Relaxed crystal structures

La4BiSe3 (Pmmm), relaxed in r2SCAN+rVV10:
{"group": "Pmmm", "cell": {"a": 4.399, "b": 6.237, "c": 8.813}, "sites": [["La", "1a", 0, 0, 0], ["La", "1c", 0, 0, 0.5], ["La", "2t", 0.5, 0.5, 0.2661], ["Bi", "1e", 0, 0.5, 0], ["Se", "1g", 0, 0.5, 0.5], ["Se", "2s", 0.5, 0, 0.2515]]}

Th2BiSe (R-3m), relaxed in r2SCAN+rVV10:
{"group": "R-3m", "cell": {"a": 4.407, "c": 21.237}, "sites": [["Th", "6c", 0, 0, 0.2382], ["Bi", "3a", 0, 0, 0], ["Se", "3b", 0, 0, 0.5]]}

La6RuBi3Se2 (C2/m), relaxed in r2SCAN+rVV10:
{"group": "C2/m", "cell": {"a": 7.785, "b": 13.487, "c": 7.743, "beta": 109.53}, "sites": [["La", "4i", 0.2662, 0, 0.228], ["La", "8j", 0.2301, 0.3439, 0.2238], ["Se", "4g", 0, 0.1646, 0], ["Ru", "2b", 0, 0.5, 0], ["Bi", "2c", 0, 0, 0.5], ["Bi", "4h", 0, 0.6742, 0.5]]}

Y9Bi2RuSe6 (R-3), relaxed in r2SCAN+rVV10:
{"group": "R-3", "cell": {"a": 7.231, "c": 30.477}, "sites": [["Ru", "3a", 0, 0, 0], ["Bi", "6c", 0, 0, 0.3331], ["Y", "18f", 0.2969, -0.0012, 0.0557], ["Y", "6c", 0, 0, 0.1637], ["Y", "3b", 0, 0, 0.5], ["Se", "18f", 0.3509, 0.3477, 0.1137]]}

Th2ScBi2Se (P-3m1), relaxed in r2SCAN+rVV10:
{"group": "P-3m1", "cell": {"a": 4.339, "c": 10.595}, "sites": [["Se", "1a", 0, 0, 0], ["Th", "2d", "1/3", "2/3", 0.1491], ["Bi", "2d", "1/3", "2/3", 0.6562], ["Sc", "1b", 0, 0, 0.5]]}

U2BiSe (R-3m), relaxed in r2SCAN:
{"group": "R-3m", "cell": {"a": 4.47, "c": 20.595}, "sites": [["U", "6c", 0, 0, 0.2411], ["Bi", "3a", 0, 0, 0], ["Se", "3b", 0, 0, 0.5]]}

La6RhBi3Se2 (C2/m), relaxed in r2SCAN:
{"group": "C2/m", "cell": {"a": 7.862, "b": 13.541, "c": 7.809, "beta": 109.89}, "sites": [["La", "4i", 0.2586, 0, 0.2327], ["La", "8j", 0.2306, 0.3424, 0.2241], ["Se", "4g", 0, 0.165, 0], ["Rh", "2b", 0, 0.5, 0], ["Bi", "2c", 0, 0, 0.5], ["Bi", "4h", 0, 0.6733, 0.5]]}

La2BiSe (R-3m), relaxed in r2SCAN+rVV10:
{"group": "R-3m", "cell": {"a": 4.505, "c": 21.918}, "sites": [["La", "6c", 0, 0, 0.2446], ["Bi", "3a", 0, 0, 0], ["Se", "3b", 0, 0, 0.5]]}

La12PdBi6Se5 (C2/m), relaxed in r2SCAN+rVV10:
{"group": "C2/m", "cell": {"a": 7.814, "b": 13.537, "c": 15.474, "beta": 109.7}, "sites": [["La", "4i", 0.2475, 0, 0.116], ["La", "8j", 0.2415, 0.3353, 0.1157], ["La", "4i", 0.2456, 0, 0.6182], ["La", "8j", 0.2443, 0.3333, 0.6164], ["Pd", "2b", 0, 0.5, 0], ["Se", "4g", 0, 0.1665, 0], ["Se", "2d", 0, 0.5, 0.5], ["Se", "4h", 0, 0.1657, 0.5], ["Bi", "4i", 0.002, 0, 0.2496], ["Bi", "8j", -0.0017, 0.668, 0.2496]]}

Y12PdBi6Se5 (C2/m), relaxed in r2SCAN:
{"group": "C2/m", "cell": {"a": 7.446, "b": 12.899, "c": 14.731, "beta": 109.69}, "sites": [["Y", "4i", 0.2504, 0, 0.1129], ["Y", "8j", 0.238, 0.337, 0.113], ["Y", "4i", 0.2462, 0, 0.6194], ["Y", "8j", 0.2443, 0.3335, 0.6163], ["Pd", "2b", 0, 0.5, 0], ["Se", "4g", 0, 0.1664, 0], ["Se", "2d", 0, 0.5, 0.5], ["Se", "4h", 0, 0.1654, 0.5], ["Bi", "4i", 0.0033, 0, 0.2491], ["Bi", "8j", -0.0021, 0.6685, 0.2495]]}

La12PtBi6Se5 (C2/m), relaxed in r2SCAN+rVV10:
{"group": "C2/m", "cell": {"a": 7.806, "b": 13.522, "c": 15.524, "beta": 109.58}, "sites": [["La", "4i", 0.2563, 0, 0.1151], ["La", "8j", 0.2377, 0.3394, 0.1153], ["La", "4i", 0.2456, 0, 0.6184], ["La", "8j", 0.2438, 0.3333, 0.616], ["Pt", "2b", 0, 0.5, 0], ["Se", "4g", 0, 0.1667, 0], ["Se", "2d", 0, 0.5, 0.5], ["Se", "4h", 0, 0.165, 0.5], ["Bi", "4i", 0.0057, 0, 0.2501], ["Bi", "8j", -0.0024, 0.6693, 0.2501]]}

La12NiBi6Se5 (C2/m), relaxed in r2SCAN:
{"group": "C2/m", "cell": {"a": 7.831, "b": 13.56, "c": 15.603, "beta": 109.54}, "sites": [["La", "4i", 0.2599, 0, 0.1137], ["La", "8j", 0.2339, 0.342, 0.1137], ["La", "4i", 0.2468, 0, 0.6198], ["La", "8j", 0.2445, 0.3332, 0.6169], ["Ni", "2b", 0, 0.5, 0], ["Se", "4g", 0, 0.1667, 0], ["Se", "2d", 0, 0.5, 0.5], ["Se", "4h", 0, 0.1646, 0.5], ["Bi", "4i", 0.0066, 0, 0.2494], ["Bi", "8j", -0.0037, 0.6701, 0.2495]]}

Y12Bi3PdSe8 (C2/m), relaxed in r2SCAN+rVV10:
{"group": "C2/m", "cell": {"a": 7.212, "b": 12.494, "c": 14.421, "beta": 109.47}, "sites": [["Y", "4i", 0.2537, 0, 0.1155], ["Y", "8j", 0.2387, 0.3386, 0.1156], ["Y", "4i", 0.2638, 0, 0.6442], ["Y", "8j", 0.2593, 0.3328, 0.6397], ["Pd", "2b", 0, 0.5, 0], ["Se", "4g", 0, 0.1667, 0], ["Bi", "2d", 0, 0.5, 0.5], ["Bi", "4h", 0, 0.1641, 0.5], ["Se", "4i", 0.0007, 0, 0.2396], ["Se", "8j", -0.0109, 0.6703, 0.2393]]}

Y12Bi3RhSe8 (C2/m), relaxed in r2SCAN:
{"group": "C2/m", "cell": {"a": 7.259, "b": 12.573, "c": 14.486, "beta": 109.52}, "sites": [["Y", "4i", 0.2636, 0, 0.1132], ["Y", "8j", 0.2317, 0.344, 0.1133], ["Y", "4i", 0.2635, 0, 0.6436], ["Y", "8j", 0.2577, 0.3326, 0.638], ["Rh", "2b", 0, 0.5, 0], ["Se", "4g", 0, 0.1666, 0], ["Bi", "2d", 0, 0.5, 0.5], ["Bi", "4h", 0, 0.1634, 0.5], ["Se", "4i", 0.0048, 0, 0.2401], ["Se", "8j", -0.0123, 0.6722, 0.2397]]}

La12Bi3PdSe8 (C2/m), relaxed in r2SCAN+rVV10:
{"group": "C2/m", "cell": {"a": 7.62, "b": 13.196, "c": 15.229, "beta": 109.47}, "sites": [["La", "4i", 0.2489, 0, 0.1179], ["La", "8j", 0.2435, 0.3354, 0.1179], ["La", "4i", 0.2616, 0, 0.6415], ["La", "8j", 0.2591, 0.3331, 0.6392], ["Pd", "2b", 0, 0.5, 0], ["Se", "4g", 0, 0.1667, 0], ["Bi", "2d", 0, 0.5, 0.5], ["Bi", "4h", 0, 0.1652, 0.5], ["Se", "4i", -0.0027, 0, 0.2399], ["Se", "8j", -0.0088, 0.6686, 0.2397]]}
